Relaxed structures from a DFT study of Ru on Ga's site in GaAlAs2 (P-4m2)

They can include metastable forms and reference structures, such as a clean host or a free molecule. Learned potentials proposed many of the starting structures, and made any amorphous part.

A periodic cell (Al12As24Ga11Ru, charge -1, atomic moments summing to 1.4 μB), relaxed in r2SCAN:
48
Lattice="-4.0142 -8.0284 -5.6691 4.0142 -8.0284 5.6691 -8.0284 4.0142 5.6691" pbc="T T T"
Al -2 -10.037 -2.824
Al -6.021 -6.02 -2.829
As -2.009 -12.064 -1.437
As -6.035 -8.023 -1.412
As -1.993 -8.025 -1.417
As -5.998 -4.004 -1.425
As -2 -3.995 -1.436
Ga -0.013 -12.117 0.012
Ga -4.009 -8.025 -0.008
Ga 0.004 -8.025 0.006
Ga -8.029 -4.011 -0.033
Ga -3.997 -3.995 -0.001
Ga 0.002 -3.943 0.006
As -0.003 -14.151 1.444
As 0.003 -10.06 1.407
As -4.008 -10.037 1.402
As -8.028 -6.013 1.417
As -4.016 -6.016 1.415
As -0.005 -5.994 1.404
As -8.026 -2.013 1.417
As -4.014 -1.99 1.419
As 0.011 -1.917 1.448
Al -6.008 -10.067 2.826
Al -2.003 -10.038 2.825
Al -6.029 -6.03 2.833
Al -2.008 -6.021 2.828
Al 1.994 -6.047 2.828
Al -10.032 -2.005 2.837
Al -6.023 -1.998 2.831
Al -2.003 -1.997 2.84
As -6.04 -8.048 4.231
As -2.027 -8.031 4.233
As -6.023 -4.014 4.237
As -2.012 -4.019 4.241
As -6.023 0.014 4.236
As -6.033 -12.047 4.257
As 2.024 -8.03 4.259
Ga 0.007 -8.027 5.633
Ga -4.032 -8.039 5.657
Ga -4.015 -4.021 5.67
Ga 0.005 -4.026 5.66
Ga -4.025 -0.001 5.678
As -4.013 -6.032 7.082
As 0.005 -6.03 7.079
As -4.018 -2.014 7.09
Al -6.024 -6 8.496
Al -1.993 -5.999 8.494
Ru -4.015 -4.019 11.326

A periodic cell (Al12As24Ga11Ru, charge +1), relaxed in r2SCAN:
48
Lattice="-4.0142 -8.0284 -5.6691 4.0142 -8.0284 5.6691 -8.0284 4.0142 5.6691" pbc="T T T"
Ru -4.012 -8.044 -5.64
Al -6.05 -6.048 -2.836
As -2.018 -12.045 -1.428
As -6.02 -8.043 -1.426
As -2.012 -8.047 -1.422
As -6.032 -4.032 -1.438
As -2.03 -4.039 -1.446
Ga -4.016 -8.042 0.004
Ga -8.029 -4.032 0.016
Ga -4.028 -4.037 -0.005
As -0.013 -14.091 1.372
As -4.016 -10.054 1.427
As 0.012 -10.042 1.436
As -8.018 -6.042 1.411
As -4.005 -6.036 1.415
As 0.017 -6.045 1.431
As -8.022 -2.014 1.408
As -4.02 -2.027 1.408
As -0.003 -2.003 1.366
Al -2.006 -10.053 2.831
Al -6.038 -10.03 2.824
Al -10.017 -6.021 2.818
Al -6.009 -6.026 2.821
Al -1.999 -6.031 2.826
Al -10.021 -2.044 2.815
Al -6.021 -2.031 2.821
Al -2.027 -2.008 2.825
As -6.003 -8.034 4.229
As -1.985 -8.043 4.228
As -6.017 -4.028 4.233
As -1.996 -4.022 4.224
As -6.02 -0.022 4.225
As -6.096 -12.054 4.292
As 2.083 -8.038 4.306
Ga -8.015 -8.009 5.619
Ga -4.005 -4.016 5.647
Ga -8.033 -0.052 5.614
Ga -3.994 -8.04 5.654
Ga -0.006 -8.038 5.697
Ga -8.019 -4.028 5.65
Ga -0.008 -4.017 5.666
Ga -4.019 -0.011 5.655
As -4.017 -6.026 7.059
As -0.021 -6.015 7.095
As -4.011 -2.018 7.07
Al -5.992 -6.052 8.495
Al -2.043 -6.051 8.495
Al -5.988 -1.995 8.497

A periodic cell (Al12As24Ga11Ru, charge -3), relaxed in r2SCAN:
48
Lattice="-4.0142 -8.0284 -5.6691 4.0142 -8.0284 5.6691 -8.0284 4.0142 5.6691" pbc="T T T"
Al -5.98 -6.003 -2.851
Al -2.018 -10.055 -2.817
Al -2.034 -6.006 -2.828
As -2.022 -12.089 -1.436
As -6.031 -8.006 -1.417
As -1.979 -8.026 -1.426
As -5.96 -3.984 -1.435
As -1.967 -3.974 -1.434
Ga -8.012 -4.002 -0.058
Ga -8.024 -8.03 0.02
Ga -3.997 -8.027 -0.012
Ga -0.002 -8.024 0.016
Ga -3.971 -3.975 -0.008
Ga -0.049 -12.195 0.059
Ga 0.018 -3.876 0.056
As 0.005 -14.265 1.425
As 0.005 -10.074 1.389
As -4.019 -10.042 1.399
As -8.033 -6.005 1.425
As -4.025 -6.009 1.41
As -0.018 -5.977 1.387
As -8.034 -2.013 1.43
As -4 -1.977 1.42
As 0.043 -1.822 1.442
Al -1.999 -10.028 2.815
Al 1.996 -9.981 2.837
Al 1.967 -6.084 2.832
Al -6.038 -6.045 2.841
Al -2.019 -6.02 2.824
Al -6.016 -1.98 2.831
Al -1.959 -1.977 2.821
Al -6.007 -10.112 2.851
As -6.075 -8.064 4.239
As -2.073 -8.027 4.226
As -6.028 -4.011 4.234
As -2.018 -4.013 4.231
As -6.013 0.026 4.249
As -6.028 -12.054 4.296
As 2.015 -8.028 4.261
Ga 0.005 -8.031 5.592
Ga -4.066 -8.04 5.659
Ga -0.003 -4.052 5.671
Ga -4.014 -4.03 5.668
As 0.013 -6.053 7.086
As -4.012 -6.031 7.097
As -4.022 -2.025 7.102
Al -1.976 -5.962 8.513
Ru -4.029 -4.035 11.244

A periodic cell (Al12As24Ga11Ru, charge -3, atomic moments summing to 1.5 μB), relaxed in r2SCAN:
48
Lattice="-4.0142 -8.0284 -5.6691 4.0142 -8.0284 5.6691 -8.0284 4.0142 5.6691" pbc="T T T"
Al -2.046 -10.07 -2.823
Al -5.968 -5.995 -2.842
Al -2.043 -5.98 -2.818
As -2 -12.094 -1.433
As -6.022 -8.015 -1.432
As -1.996 -8.023 -1.447
As -6.013 -3.984 -1.412
As -1.982 -3.972 -1.417
Ga -8.03 -8.02 -0.004
Ga -3.997 -8.022 -0.013
Ga -0.014 -8.032 -0.006
Ru -12.03 -4.02 0.009
Ga -8.081 -3.995 -0.047
Ga -3.993 -3.975 -0.003
Ga -0.022 -12.123 0.054
Ga -0.002 -3.948 0.066
As 0.02 -14.122 1.438
As -4.015 -10.04 1.392
As -0.005 -10.046 1.386
As -8.049 -6.006 1.424
As -4.023 -6.006 1.411
As -0.01 -6.027 1.396
As -8.046 -2.007 1.435
As -3.997 -1.98 1.426
As 0.01 -1.946 1.443
Al -6.01 -10.084 2.833
Al -2.003 -10.029 2.818
Al 1.983 -9.993 2.832
Al 1.984 -6.09 2.837
Al -6.039 -6.033 2.83
Al -2.008 -6.035 2.826
Al -6.019 -1.978 2.824
Al -1.961 -2.011 2.833
As -6.08 -12.041 4.245
As -6.052 -8.047 4.231
As -2.023 -8.035 4.237
As 2.098 -8.047 4.241
As -6.03 -4.007 4.229
As -2.019 -4.033 4.244
As -6.035 0.022 4.242
Ga 0.077 -8.032 5.595
Ga -4.037 -8.04 5.656
Ga 0.01 -4.051 5.664
Ga -4.02 -4.031 5.675
As 0.028 -6.052 7.083
As -4.022 -6.037 7.091
As -4.023 -2.009 7.083
Al -1.981 -5.975 8.5

A periodic cell (Al12As24Ga11Ru, charge -2, atomic moments summing to 0.8 μB), relaxed in r2SCAN:
48
Lattice="-4.0142 -8.0284 -5.6691 4.0142 -8.0284 5.6691 -8.0284 4.0142 5.6691" pbc="T T T"
Al -2.014 -10.041 -2.798
Al -6.008 -5.999 -2.81
Al -2.018 -5.996 -2.8
As -1.998 -12.082 -1.436
As -6.037 -8.007 -1.402
As -1.987 -8.017 -1.408
As -6.015 -3.982 -1.406
As -1.993 -3.961 -1.425
Ga -0.008 -12.162 0.04
Ga -4.005 -8.016 -0.001
Ga 0.005 -8.019 0.015
Ga -8.085 -4 -0.045
Ga -3.997 -3.978 0.003
Ga 0.003 -3.888 0.04
As 0.007 -10.068 1.39
As -4.007 -10.036 1.396
As -8.051 -6.003 1.422
As -4.024 -6.005 1.42
As -0.006 -5.977 1.392
As -8.049 -2.008 1.423
As -4.003 -1.977 1.427
As 0.001 -14.185 1.488
As 0.02 -1.862 1.476
Al -6.013 -10.086 2.812
Al -1.997 -10.033 2.82
Al 1.99 -6.064 2.817
Al -6.045 -6.034 2.831
Al -2.005 -6.017 2.823
Al -6.029 -1.983 2.822
Al -1.985 -1.981 2.85
As -6.077 -12.055 4.229
As -6.043 -8.061 4.221
As -2.01 -8.028 4.224
As 2.085 -8.028 4.236
As -6.03 -4.008 4.227
As -2.009 -4.017 4.238
As -6.036 0.032 4.228
Ga -4.027 -8.046 5.641
Ga 0.064 -8.031 5.602
Ru -8.02 -12.033 5.667
Ga -4.016 -4.025 5.657
Ga 0.013 -4.038 5.661
Ga -4.037 0.012 5.673
As -4.014 -6.037 7.065
As 0.027 -6.044 7.076
As -4.023 -2.011 7.072
Al -6.022 -5.977 8.482
Al -1.985 -5.985 8.469

A periodic cell (Al12As24Ga11Ru, charge -2, atomic moments summing to 2.2 μB), relaxed in r2SCAN:
48
Lattice="-4.0142 -8.0284 -5.6691 4.0142 -8.0284 5.6691 -8.0284 4.0142 5.6691" pbc="T T T"
Al -5.986 -5.998 -2.854
Al -2.032 -10.066 -2.844
Al -2.033 -5.99 -2.841
As -1.999 -8.026 -1.454
As -1.996 -12.068 -1.422
As -6.024 -8.022 -1.441
As -6 -3.997 -1.422
As -1.979 -3.998 -1.417
Ga -0.013 -12.076 0.05
Ga -4.003 -8.023 -0.027
Ga -0.014 -8.03 -0.007
Ru -12.033 -4.017 -0.004
Ga -8.041 -4.001 -0.044
Ga -3.991 -3.991 -0.007
Ga 0.005 -3.983 0.05
As 0.011 -14.08 1.419
As -4.011 -10.029 1.394
As -0.004 -10.028 1.41
As -8.034 -6.011 1.413
As -4.017 -6.017 1.411
As -0.007 -6.033 1.41
As -8.034 -2.01 1.425
As -4.007 -1.989 1.417
As 0.007 -1.983 1.422
Al -6.004 -10.065 2.843
Al -2.008 -10.03 2.824
Al 1.989 -10.013 2.848
Al 1.988 -6.063 2.85
Al -6.032 -6.029 2.829
Al -2.01 -6.031 2.831
Al -6.018 -1.993 2.826
Al -1.976 -2.02 2.822
As -6.036 -12.043 4.249
As -6.049 -8.035 4.238
As -2.042 -8.033 4.243
As -6.025 -4.011 4.236
As -2.023 -4.027 4.249
As -6.027 0.004 4.245
As 2.043 -8.041 4.251
Ga 0.026 -8.026 5.61
Ga -4.045 -8.033 5.669
Ga -4.021 -4.025 5.686
Ga 0.006 -4.032 5.66
Ga -4.013 0 5.666
As -4.019 -6.033 7.104
As 0.013 -6.038 7.078
As -4.019 -2.007 7.098
Al -1.982 -5.995 8.512

A periodic cell (Al12As24Ga11Ru, atomic moments summing to 0.7 μB), relaxed in r2SCAN:
48
Lattice="-4.0142 -8.0284 -5.6691 4.0142 -8.0284 5.6691 -8.0284 4.0142 5.6691" pbc="T T T"
Ru -4.003 -8.018 -5.647
Al -2.001 -10.025 -2.806
Al -6.035 -6.016 -2.802
Al -2 -6.014 -2.813
As -1.997 -12.054 -1.424
As -6.033 -8.02 -1.404
As -1.998 -8.018 -1.402
As -6.056 -3.998 -1.41
As -2.028 -3.993 -1.42
Ga -4.001 -12.044 0
Ga -4.014 -8.018 0.007
Ga -8.098 -4.01 -0.006
Ga -4.036 -4 0.013
Ga -0.01 -3.957 -0.007
As 0.016 -10.052 1.418
As -4.003 -10.034 1.414
As -8.048 -6.014 1.421
As -4.012 -6.015 1.426
As 0.01 -5.995 1.415
As -8.043 -2.002 1.414
As -4.011 -1.991 1.427
As -0.007 -14.109 1.454
As -0.006 -1.931 1.452
Al -6.028 -10.029 2.794
Al -1.996 -10.038 2.83
Al -6.031 -6.016 2.824
Al -1.995 -6.017 2.83
Al -6.032 -1.998 2.821
Al -2.019 -1.998 2.863
As -6.12 -12.04 4.213
As -6.014 -8.036 4.218
As -1.963 -8.031 4.233
As 2.118 -8.029 4.236
As -6.025 -4.008 4.231
As -1.997 -4.021 4.246
As -6.04 0.014 4.227
Ga -3.994 -8.043 5.637
Ga -4.014 -4.011 5.649
Ga -8.01 -8.07 5.661
Ga 0.068 -8.024 5.663
Ga -8.016 -4.006 5.675
Ga -4.038 0.016 5.662
As -4.014 -6.032 7.045
As 0.012 -6.018 7.09
As -4.018 -2 7.057
Al -5.996 -6.03 8.478
Al -2.02 -6.027 8.462
Al -6 -1.996 8.482

A periodic cell (Al24As48Ga23Ru, charge -1, atomic moments summing to 1.4 μB), relaxed in r2SCAN:
96
Lattice="8.0284 0 -11.3381 4.0142 12.0426 -5.6691 8.0284 4.0142 11.3381" pbc="T T T"
Al 10.075 10.059 -14.201
As 10.049 8.035 -12.781
As 10.032 12.044 -12.756
As 14.053 12.043 -12.756
Ga 8.044 8.015 -11.355
Ga 8.009 3.956 -11.309
Ga 12.045 8.027 -11.345
Ga 8.032 12.039 -11.333
Ga 12.04 12.043 -11.342
As 7.977 1.941 -9.888
As 8.024 6.005 -9.928
As 12.037 6.015 -9.923
As 8.041 10.019 -9.938
As 12.051 10.034 -9.919
As 16.062 14.053 -9.914
Al 6.006 2.025 -8.48
Al 10.001 1.997 -8.518
Al 6.024 6.024 -8.501
Al 10.027 6.018 -8.512
Al 6.039 10.026 -8.524
Al 10.038 10.041 -8.516
Al 14.058 10.039 -8.502
As 6.005 4.03 -7.071
As 10.027 4.01 -7.1
As 6.025 8.028 -7.098
As 10.026 8.034 -7.107
As 14.048 8.029 -7.093
As 5.983 11.975 -7.076
As 10.045 12.04 -7.091
As 14.069 12.048 -7.088
Ga 8.024 4.012 -5.67
Ga 12.026 4.018 -5.67
Ga 8.024 8.033 -5.673
Ga 12.028 8.034 -5.686
Ga 8.007 12.02 -5.695
Ga 12.053 12.046 -5.677
Ga 16.084 12.056 -5.664
Ga 4.005 4.027 -5.646
Ga 4.037 8.088 -5.642
As 12.023 6.036 -4.265
As 12.051 10.037 -4.254
As 4.081 10.124 -4.252
As 16.074 14.073 -4.257
As 3.997 2.004 -4.235
As 8.026 2.005 -4.245
As 4.011 6.044 -4.239
As 8.02 6.023 -4.25
As 8.045 10.031 -4.242
As 16.059 10.037 -4.247
As 12.046 14.051 -4.249
Al 6.014 2.001 -2.836
Al 10.037 2.013 -2.836
Al 2.008 6.009 -2.827
Al 6.018 6.02 -2.828
Al 10.025 6.022 -2.838
Al 14.023 6.023 -2.849
Al 6.045 10.027 -2.819
Al 10.046 10.031 -2.837
Al 14.053 10.034 -2.832
Al 14.066 14.057 -2.845
As 1.984 3.992 -1.421
As 6 4.008 -1.421
As 10.019 4.019 -1.422
As 14.081 4.058 -1.427
As 6.037 8.02 -1.406
As 10.039 8.027 -1.418
As 14.047 8.026 -1.424
As 10.035 12.041 -1.426
As 14.055 12.048 -1.429
Ga 3.99 3.993 0.002
Ga 8.013 4.014 -0.006
Ga 12.065 4.032 -0.041
Ga 8.039 8.023 0.015
Ga 12.046 8.025 0.004
Ga 8.026 12.05 0.001
Ga 12.044 12.046 -0.004
As 4 1.983 1.42
As 8.031 6.015 1.432
As 12.041 6.02 1.422
As 8.04 10.04 1.429
As 12.045 10.039 1.421
As 12.045 14.049 1.415
Al 6.012 2.005 2.825
Al 6.014 6.02 2.832
Al 10.044 6.025 2.837
Al 10.046 10.054 2.849
Al 10.044 14.094 2.847
As 6.011 4.012 4.246
As 10.04 4.017 4.247
As 10.037 8.036 4.251
As 10.06 12.069 4.252
Ga 8.026 4.014 5.665
Ga 8.029 8.025 5.672
As 8.017 6.019 7.088
Al 10.012 5.972 8.527
Ru 8.029 4.027 11.326

A periodic cell (Al24As48Ga23Ru, charge +1), relaxed in r2SCAN:
96
Lattice="8.0284 0 -11.3381 4.0142 12.0426 -5.6691 8.0284 4.0142 11.3381" pbc="T T T"
As 10.038 8.041 -12.77
As 10.03 12.042 -12.744
As 14.058 12.046 -12.741
Ru 8.027 0.006 -11.338
Ga 12.038 8.037 -11.342
Ga 12.044 12.042 -11.329
As 8.03 1.952 -9.963
As 8.031 6.011 -9.919
As 12.044 6.027 -9.926
As 8.021 10.037 -9.904
As 12.036 10.036 -9.914
As 16.063 14.058 -9.902
Al 10.058 1.988 -8.502
Al 10.041 6.015 -8.511
Al 10.033 10.024 -8.497
Al 14.045 10.034 -8.506
Al 14.052 14.047 -8.496
As 6.026 4.005 -7.1
As 10.024 4.007 -7.099
As 6.03 8.013 -7.094
As 10.04 8.014 -7.087
As 14.046 8.03 -7.093
As 10.022 12.042 -7.101
As 14.037 12.039 -7.092
As 5.965 12.039 -7.038
Ga 8.024 4.003 -5.67
Ga 12.044 4.001 -5.68
Ga 8.036 8.021 -5.67
Ga 12.05 8.019 -5.664
Ga 12.031 12.044 -5.67
Ga 16.042 12.037 -5.673
Ga 8.042 12.041 -5.64
As 4.018 6.026 -4.251
As 8.037 6.013 -4.254
As 12.04 10.033 -4.255
As 16.054 10.036 -4.25
As 4.019 10.095 -4.299
As 4.006 2.002 -4.236
As 8.03 2.004 -4.242
As 12.047 6 -4.244
As 8.034 10.027 -4.247
As 12.04 14.049 -4.25
As 16.049 14.042 -4.248
Al 6.02 2.014 -2.832
Al 6.031 6.024 -2.844
Al 10.041 6.022 -2.834
Al 14.068 6.039 -2.84
Al 10.042 10.035 -2.834
Al 14.046 10.042 -2.845
Al 18.061 10.046 -2.845
Al 6.043 10.056 -2.829
Al 10.041 14.049 -2.831
Al 14.041 14.049 -2.834
Al 18.045 14.073 -2.837
As 2.019 4.026 -1.425
As 6.032 4.023 -1.424
As 10.051 4.016 -1.423
As 14.109 4.014 -1.373
As 6.008 8.033 -1.435
As 10.032 8.03 -1.426
As 14.038 8.036 -1.427
As 10.035 12.041 -1.424
As 14.046 12.042 -1.426
Ga 4.029 4.021 -0.001
Ga 8.039 4.014 0.005
Ga 12.038 4.015 0.029
Ga 8.023 8.032 -0.011
Ga 12.033 8.034 -0.002
Ga 16.055 8.037 -0.035
Ga 8.047 12.043 0.015
Ga 12.04 12.035 -0.008
Ga 16.046 12.045 -0.006
As 4.022 2.013 1.42
As 8.022 6.026 1.413
As 12.033 6.029 1.422
As 8.024 10.031 1.42
As 12.037 10.036 1.419
As 12.042 14.048 1.408
Al 6.019 6.027 2.829
Al 10.024 6.026 2.832
Al 14.027 6 2.835
Al 10.031 10.029 2.828
Al 14.045 10.024 2.822
Al 10.057 14.029 2.834
Al 14.027 14.027 2.835
As 6.02 4.018 4.238
As 10.029 4.016 4.24
As 10.031 8.029 4.245
As 10.025 12.033 4.247
Ga 12.041 12.032 5.64
Ga 8.023 4.016 5.658
Ga 12.024 4.011 5.674
Ga 8.021 8.037 5.661
Ga 12.033 8.025 5.661
As 8.029 6.024 7.078
Al 10.014 6.041 8.505

A periodic cell (Al24As48Ga23Ru, charge -2, atomic moments summing to 2.1 μB), relaxed in r2SCAN:
96
Lattice="8.0284 0 -11.3381 4.0142 12.0426 -5.6691 8.0284 4.0142 11.3381" pbc="T T T"
Al 10.077 10.021 -14.196
As 10.032 8.025 -12.758
As 10.04 12.041 -12.783
As 14.044 12.039 -12.782
Ga 12.04 12.042 -11.358
Ga 8.032 3.991 -11.279
Ga 8.041 8.031 -11.329
Ga 12.046 8.021 -11.347
Ga 8.057 12.044 -11.338
As 8.031 1.983 -9.927
As 8.026 6.042 -9.906
As 12.041 6.018 -9.91
As 8.037 10.036 -9.924
As 12.054 10.033 -9.924
As 16.059 14.04 -9.924
Al 6.062 2.023 -8.523
Al 10.003 2.02 -8.524
Al 6.03 6.041 -8.486
Al 10.03 6.028 -8.496
Al 14.058 10.038 -8.502
Al 6.041 10.077 -8.482
Al 10.042 10.05 -8.514
As 6.017 4.025 -7.091
As 10.049 4.02 -7.085
As 6.009 8.048 -7.087
As 10.029 8.046 -7.097
As 14.055 8.03 -7.083
As 6.001 12.042 -7.072
As 10.066 12.046 -7.087
As 14.081 12.049 -7.088
Ga 4.029 4.013 -5.66
Ga 8.029 4.024 -5.679
Ga 12.04 4.025 -5.653
Ga 8.014 8.044 -5.672
Ga 12.032 8.032 -5.674
Ga 8.009 12.045 -5.715
Ga 12.068 12.044 -5.674
Ga 16.091 12.051 -5.66
Ga 4.021 8.055 -5.616
As 4.019 2.01 -4.253
As 8.032 2.009 -4.259
As 4.019 10.061 -4.264
As 4.012 6.004 -4.24
As 8.021 6.03 -4.248
As 12.047 6.04 -4.242
As 8.026 10.048 -4.249
As 12.049 10.038 -4.243
As 16.062 10.035 -4.236
As 12.049 14.049 -4.242
As 16.068 14.063 -4.248
Al 5.989 10.021 -2.859
Al 2.026 1.969 -2.81
Al 6.026 2.001 -2.842
Al 10.038 2.015 -2.842
Al 2.017 6.007 -2.817
Al 6.014 6.017 -2.828
Al 10.031 6.021 -2.837
Al 14.044 5.991 -2.804
Al 10.028 10.035 -2.838
Al 14.054 10.026 -2.817
Al 14.067 14.051 -2.836
As 1.989 4.001 -1.417
As 6.002 4.005 -1.419
As 10.011 4.016 -1.42
As 14.075 4.015 -1.405
As 6.037 8.026 -1.414
As 10.045 8.027 -1.416
As 14.069 8.023 -1.41
As 10.039 12.045 -1.42
As 14.055 12.045 -1.416
Ru 0.002 0.002 0.001
Ga 3.991 4.001 0.003
Ga 8.01 4.011 -0.005
Ga 12.066 4.017 -0.047
Ga 8.035 8.017 0.009
Ga 12.062 8.021 0.008
Ga 8.01 12.044 -0.018
Ga 12.047 12.053 0.014
As 4.011 1.996 1.424
As 8.038 6.011 1.437
As 12.056 6.01 1.422
As 8.036 10.036 1.422
As 12.05 10.037 1.43
As 12.047 14.053 1.441
Al 6.014 2.012 2.832
Al 6.022 6.019 2.841
Al 10.058 6.019 2.838
Al 10.041 10.047 2.847
Al 10.026 14.085 2.857
As 6.028 4.016 4.262
As 10.051 4.014 4.255
As 10.042 8.03 4.252
As 10.06 12.052 4.25
Ga 8.043 4.014 5.687
Ga 8.039 8.018 5.687
As 8.033 6.018 7.111

A periodic cell (Al24As48Ga23Ru, atomic moments summing to 0.7 μB), relaxed in r2SCAN:
96
Lattice="8.0284 0 -11.3381 4.0142 12.0426 -5.6691 8.0284 4.0142 11.3381" pbc="T T T"
As 10.042 8.037 -12.781
As 10.031 12.048 -12.749
As 14.05 12.048 -12.748
Ru 8.072 0.08 -11.329
Ga 8.022 3.994 -11.321
Ga 12.036 8.031 -11.346
Ga 12.041 12.043 -11.331
As 7.986 1.995 -9.856
As 8.029 6.017 -9.918
As 12.039 6.02 -9.925
As 8.045 10.019 -9.929
As 12.043 10.033 -9.916
As 16.066 14.05 -9.908
Al 5.992 2.029 -8.457
Al 10.028 2.012 -8.487
Al 10.037 6.022 -8.504
Al 10.039 10.031 -8.5
Al 14.048 10.033 -8.504
As 6.005 4.033 -7.057
As 10.037 4.023 -7.08
As 6.021 8.019 -7.096
As 10.038 8.024 -7.083
As 14.045 8.023 -7.095
As 5.956 11.974 -7.115
As 10.012 12.042 -7.09
As 14.046 12.041 -7.091
Ga 8.026 4.014 -5.66
Ga 12.046 4.013 -5.662
Ga 8.023 8.025 -5.671
Ga 12.047 8.019 -5.66
Ga 7.987 12.031 -5.676
Ga 12.031 12.041 -5.675
Ga 16.056 12.037 -5.671
As 4.01 10.14 -4.321
As 4.006 2.002 -4.236
As 8.031 2.007 -4.239
As 4.012 6.042 -4.242
As 8.033 6.021 -4.241
As 12.06 6.009 -4.227
As 8.027 10.031 -4.249
As 12.04 10.034 -4.25
As 16.058 10.028 -4.25
As 12.036 14.045 -4.249
As 16.058 14.047 -4.249
Al 6.015 10.062 -2.85
Al 18.069 14.076 -2.85
Al 6.018 2.009 -2.83
Al 10.043 2.01 -2.828
Al 2.006 6.016 -2.834
Al 6.021 6.024 -2.834
Al 10.042 6.018 -2.829
Al 14.08 6.012 -2.817
Al 10.033 10.031 -2.838
Al 14.05 10.029 -2.841
Al 14.049 14.046 -2.841
As 1.996 4.002 -1.421
As 6.025 4.016 -1.417
As 10.065 4.015 -1.412
As 14.158 3.984 -1.381
As 6.008 8.043 -1.438
As 10.037 8.027 -1.422
As 14.054 8.027 -1.419
As 10.033 12.04 -1.43
As 14.051 12.037 -1.432
Ga 4.007 4.006 -0.003
Ga 8.042 4.011 0.002
Ga 12.092 4.016 0.007
Ga 8.022 8.034 -0.014
Ga 12.044 8.023 0.002
Ga 8.035 12.042 0.005
Ga 12.041 12.034 -0.015
Ga 16.062 12.036 -0.018
Ga 16.051 16.05 0.004
As 3.997 1.999 1.418
As 8.024 6.025 1.413
As 12.045 6.022 1.428
As 8.028 10.031 1.421
As 12.044 10.032 1.416
As 12.045 14.039 1.398
Al 6.008 2.005 2.827
Al 6.017 6.018 2.827
Al 10.032 6.021 2.827
Al 10.038 10.028 2.831
Al 14.048 10.029 2.835
Al 10.059 14.036 2.832
Al 14.056 14.009 2.793
As 6.015 4.012 4.241
As 10.037 4.012 4.238
As 10.03 8.024 4.246
As 10.036 12.033 4.244
Ga 8.028 4.008 5.654
Ga 8.022 8.025 5.664
Ga 12.021 8.039 5.688
Ga 12.041 12.074 5.666
As 8.028 6.014 7.077
Al 10.016 6.004 8.507

A periodic cell (Al12As24Ga11Ru, charge +1), relaxed in HSE06:
48
Lattice="-4.0142 -8.0284 -5.6691 4.0142 -8.0284 5.6691 -8.0284 4.0142 5.6691" pbc="T T T"
Ru -4.011 -8.035 -5.641
Al -6.05 -6.053 -2.843
As -2.03 -4.042 -1.452
As -2.022 -12.042 -1.438
As -6.018 -8.043 -1.428
As -2.006 -8.042 -1.419
As -6.039 -4.038 -1.441
Ga -4.016 -8.045 0.004
Ga -8.039 -4.037 0.014
Ga -4.029 -4.038 -0.008
As -0.013 -14.105 1.366
As -4.023 -10.053 1.433
As 0.016 -10.056 1.437
As -8.019 -6.042 1.417
As -4.002 -6.037 1.413
As 0.022 -6.032 1.433
As -8.02 -2.018 1.403
As -4.019 -2.028 1.405
As -0.005 -1.981 1.354
Al -2.007 -10.053 2.832
Al -6.046 -10.035 2.831
Al -10.024 -6.012 2.814
Al -6.007 -6.03 2.823
Al -1.998 -6.03 2.828
Al -10.021 -2.048 2.807
Al -6.02 -2.03 2.82
Al -2.023 -2.004 2.818
As -6.002 -8.037 4.23
As -1.976 -8.043 4.233
As -6.025 -4.028 4.23
As -1.998 -4.016 4.222
As -6.018 -0.023 4.227
As -6.11 -12.053 4.3
As 2.097 -8.043 4.314
Ga -8.02 -8.023 5.615
Ga -4.012 -4.02 5.642
Ga -8.034 -0.035 5.612
Ga -3.991 -8.041 5.654
Ga 0.006 -8.033 5.702
Ga -8.017 -4.029 5.664
Ga -0.009 -4.013 5.667
Ga -4.014 -0.01 5.658
As -4.012 -6.027 7.06
As -0.029 -6.01 7.099
As -4.012 -2.022 7.066
Al -5.985 -6.049 8.497
Al -2.046 -6.046 8.506
Al -5.982 -2.003 8.504

A periodic cell (Al12As24Ga11Ru, net moment 1 μB), relaxed in HSE06:
48
Lattice="-4.0142 -8.0284 -5.6691 4.0142 -8.0284 5.6691 -8.0284 4.0142 5.6691" pbc="T T T"
Ru -4.004 -8.017 -5.649
Al -2.004 -10.024 -2.812
Al -6.032 -6.018 -2.809
Al -2 -6.015 -2.814
As -1.998 -12.051 -1.424
As -6.027 -8.018 -1.404
As -1.995 -8.019 -1.407
As -6.063 -4.004 -1.409
As -2.021 -3.992 -1.42
Ga -4.005 -12.043 0.002
Ga -4.009 -8.013 0.007
Ga -8.111 -4.008 -0.01
Ga -4.035 -4.001 0.006
Ga -0.009 -3.946 0
As 0.018 -10.063 1.413
As -4.004 -10.029 1.415
As -8.045 -6.011 1.42
As -4.013 -6.009 1.429
As 0.012 -5.989 1.419
As -8.044 -1.999 1.409
As -4.012 -1.995 1.426
As -0.003 -14.126 1.457
As -0.006 -1.917 1.45
Al -6.031 -10.032 2.797
Al -1.994 -10.042 2.83
Al -6.031 -6.02 2.829
Al -1.996 -6.018 2.834
Al -6.035 -1.994 2.821
Al -2.016 -1.993 2.858
As -6.131 -12.038 4.211
As -6.016 -8.042 4.225
As -1.956 -8.035 4.234
As 2.129 -8.026 4.235
As -6.031 -4.006 4.228
As -2.002 -4.014 4.244
As -6.041 0.017 4.229
Ga -3.991 -8.037 5.636
Ga -4.021 -4.017 5.648
Ga -8.015 -8.09 5.665
Ga 0.08 -8.028 5.659
Ga -8.018 -4.007 5.681
Ga -4.035 0.018 5.661
As -4.014 -6.033 7.053
As 0.01 -6.023 7.087
As -4.017 -2.001 7.053
Al -5.997 -6.025 8.482
Al -2.019 -6.022 8.468
Al -5.996 -1.997 8.486
